Relaxed surfaces of ZrHf2N4 (Fd-3m)

Miller indices refer to the conventional cell with roughly a = 9.0 Å. A slab's termination, or an adsorbate's site, needn't be the most stable one. Unless it was free, the lattice is the bulk crystal's, which may come from another functional.

A (100) slab (24 Hf, 48 N and 12 Zr atoms), relaxed in r2SCAN:
84
Lattice="9.0727 0 0 0 9.0727 0 0 0 28.609" pbc="T T F"
N 2.295 0.034 8.52
N 0.008 6.821 8.52
N 4.416 2.186 8.602
N 6.929 4.699 8.602
Hf 4.508 0.11 8.749
Hf 2.33 2.341 8.747
Hf 9.005 4.607 8.749
Hf 6.774 6.785 8.747
Zr 9.069 0.046 8.802
N 0.185 2.273 8.756
N 2.096 4.579 8.754
Zr 2.27 6.845 8.796
N 4.536 7.019 8.754
N 6.842 8.93 8.756
Zr 5.665 3.45 9.65
N 8.896 0.219 10.838
N 2.2 2.386 10.805
N 0.065 4.517 10.809
N 2.444 6.671 10.831
N 6.729 6.915 10.805
N 4.598 9.05 10.809
Hf 6.749 0.107 10.901
Hf 9.008 2.365 10.901
Hf 2.325 4.533 10.916
Hf 4.582 6.79 10.916
N 6.833 2.282 11.01
N 4.503 4.612 11.018
Zr 3.404 1.187 12.011
Zr 7.927 5.711 12.011
Hf 0 0.042 13.075
N 6.884 0.118 13.07
N 8.997 2.231 13.07
N 2.341 4.66 13.077
N 4.455 6.773 13.077
Hf 2.259 6.856 13.09
Hf 6.79 2.325 13.169
Hf 4.547 4.568 13.174
N 0.086 6.935 13.162
N 2.18 9.028 13.162
N 4.605 2.381 13.284
N 6.734 4.51 13.284
Zr 1.129 3.446 14.273
Zr 5.669 7.985 14.273
N 2.195 6.919 15.262
N 0.067 9.048 15.263
Hf 2.25 0.035 15.375
N 6.716 2.399 15.382
N 4.622 4.492 15.385
Hf 0.007 6.865 15.375
N 4.459 0.125 15.474
N 2.346 2.238 15.473
Hf 4.54 2.316 15.464
Hf 6.799 4.575 15.464
N 8.99 4.656 15.474
N 6.876 6.768 15.473
Zr 7.943 1.172 16.536
Zr 3.393 5.721 16.535
N 2.296 0.075 17.532
N 9.039 6.818 17.532
Hf 2.216 2.253 17.639
Hf 0.048 4.642 17.638
Hf 6.862 6.899 17.639
Hf 4.473 9.067 17.638
N 4.358 2.136 17.712
N 0.067 2.379 17.739
N 2.197 4.515 17.739
N 6.979 4.757 17.712
N 4.6 6.917 17.739
N 6.736 9.047 17.739
Zr 1.131 7.983 18.895
Zr 4.531 2.309 19.748
Zr 6.806 4.584 19.748
Hf 6.867 0.043 19.798
N 4.712 0.062 19.792
Hf 9.071 2.248 19.798
N 2.284 2.491 19.791
N 9.053 4.402 19.792
Hf 2.265 4.646 19.799
Hf 4.468 6.849 19.798
N 6.624 6.832 19.791
N 8.949 0.166 19.943
N 2.388 6.727 19.944
N 6.813 2.303 20.027
N 4.523 4.592 20.027

A (100) slab (12 Hf, 24 N and 6 Zr atoms), relaxed in r2SCAN with the first 14 atoms held:
42
Lattice="6.4154 0 0 0 6.4154 0 0 0 27.5523" pbc="T T F"
Zr 1.604 3.208 12.036
N 4.812 1.494 13.093
N 4.812 4.921 13.093
Hf 0 0 13.17
Hf 3.208 0 13.17
N 1.604 1.494 13.248
N 1.604 4.921 13.248
Zr 4.812 3.208 14.305
N 0.109 0 15.361
N 3.098 0 15.361
Hf 1.604 1.604 15.439
Hf 1.604 4.812 15.439
N 0.109 3.208 15.516
N 3.098 3.208 15.516
Zr 5.777 0 8.442
N 1.444 1.692 8.505
N 1.444 4.724 8.505
N 4.717 1.751 8.639
N 4.717 4.665 8.639
Hf 3.103 3.208 8.717
Hf 0.002 3.208 8.769
Zr 1.869 0 9.668
N 6.279 0 10.608
N 3.291 3.208 10.747
N 6.29 3.208 10.817
N 3.401 0 11.013
Hf 4.784 1.614 10.976
Hf 4.784 4.802 10.976
Zr 4.802 0 16.624
N 1.596 1.702 17.58
N 1.596 4.713 17.58
N 4.804 1.716 17.743
N 4.804 4.7 17.743
Hf 0.025 3.208 17.788
Hf 3.17 3.208 17.791
Zr 1.597 0 18.92
N 3.495 3.208 19.835
N 6.114 3.208 19.833
Hf 4.805 1.54 19.857
Hf 4.805 4.876 19.857
N 3.355 0 19.962
N 6.255 0 19.961

A (310) slab (32 Hf, 64 N and 16 Zr atoms), relaxed in r2SCAN:
112
Lattice="9.0727 0 0 0 14.3452 0 0 0 26.574" pbc="T T F"
N 2.336 5.709 7.64
N 6.504 5.951 7.74
Hf 4.448 5.955 7.832
N 0.315 2.037 8.053
N 4.386 7.924 8.26
N 4.183 0.906 8.377
Hf 2.131 1.077 8.446
Zr 1.087 4.102 8.366
Hf 2.099 7.704 8.412
Zr 6.855 7.884 8.491
N 9.027 8.02 8.479
N 6.748 10.07 8.892
N 2.21 9.785 9.076
Hf 4.648 2.723 9.234
N 6.7 2.917 9.161
Zr 4.446 9.947 9.196
Hf 0.061 10.048 9.157
N 2.513 2.942 9.254
Hf 6.854 4.933 9.528
Zr 8.032 1.541 9.585
N 4.637 4.952 9.619
N 8.946 12.073 9.666
N 9.048 5.002 9.843
Hf 6.849 12.022 9.819
N 4.646 12.065 9.795
Hf 4.515 14.148 10.139
N 2.144 0.155 10.242
N 6.673 14.162 10.291
N 6.983 7.033 10.359
N 2.143 7.228 10.406
Hf 0.002 7.091 10.534
N 4.455 2.011 11.122
Zr 3.358 5.673 11.116
N 0.042 9.296 11.064
Zr 1.069 12.89 11.101
Hf 2.183 9.338 11.245
N 4.298 9.503 11.176
N 0.058 2.193 11.308
Hf 2.307 2.16 11.317
N 6.861 4.428 11.807
N 6.674 11.584 11.826
Hf 9.025 4.245 11.888
Hf 4.407 11.553 11.948
N 2.16 4.178 11.995
N 2.23 11.381 12.009
Hf 6.704 6.418 12.418
N 4.509 13.631 12.361
Hf 6.726 13.713 12.443
N 8.95 6.405 12.511
Zr 5.674 2.898 12.556
N 4.556 6.533 12.598
Zr 7.892 10.068 12.582
N 8.923 13.679 12.638
Hf 4.518 8.636 13.247
N 6.848 1.345 13.3
Hf 9.054 1.406 13.327
N 2.133 1.497 13.315
N 6.669 8.544 13.259
N 2.312 8.697 13.274
N 4.387 10.708 13.936
N 0.02 3.509 13.976
Zr 1.138 7.144 14.018
Zr 3.356 14.319 13.992
N 4.414 3.637 14.063
Hf 2.19 10.674 14.131
Hf 2.168 3.623 14.156
N 9.046 10.756 14.213
N 6.696 5.863 14.579
Hf 8.944 12.834 14.626
N 6.766 13.006 14.565
Hf 4.488 5.796 14.686
N 2.138 12.803 14.748
N 2.325 5.614 14.767
Hf 6.719 0.704 15.329
N 4.595 7.849 15.266
Hf 6.843 7.882 15.257
N 8.835 0.538 15.398
N 4.579 0.746 15.51
Zr 7.894 4.369 15.458
N 8.991 8.031 15.452
Zr 5.606 11.497 15.473
Hf 4.538 2.95 16.04
N 6.679 2.814 16.168
N 2.447 3.009 16.215
N 6.681 9.887 16.332
N 2.137 10.225 16.283
Hf 9.051 10.238 16.435
N 4.511 5.04 16.731
N 0.109 12.321 16.779
Hf 2.313 12.365 16.755
N 4.409 12.313 16.908
N 0.101 5.09 16.955
Hf 2.317 5.109 17.046
Zr 3.496 8.5 16.989
N 7.05 7.1 17.32
Hf 0.112 7.319 17.34
Zr 8.983 0.095 17.378
N 2.163 7.124 17.413
Hf 4.598 14.338 17.417
N 6.746 0.257 17.498
N 2.211 14.316 17.682
N 4.491 2.022 18.095
Zr 2.318 2.158 18.083
Hf 6.667 8.965 18.128
Hf 6.636 2.337 18.162
Zr 5.623 5.94 18.208
N 8.719 9.136 18.197
N 8.923 2.118 18.314
N 4.852 8.004 18.521
Hf 8.984 4.086 18.742
N 1.968 4.091 18.834
N 6.872 4.332 18.934
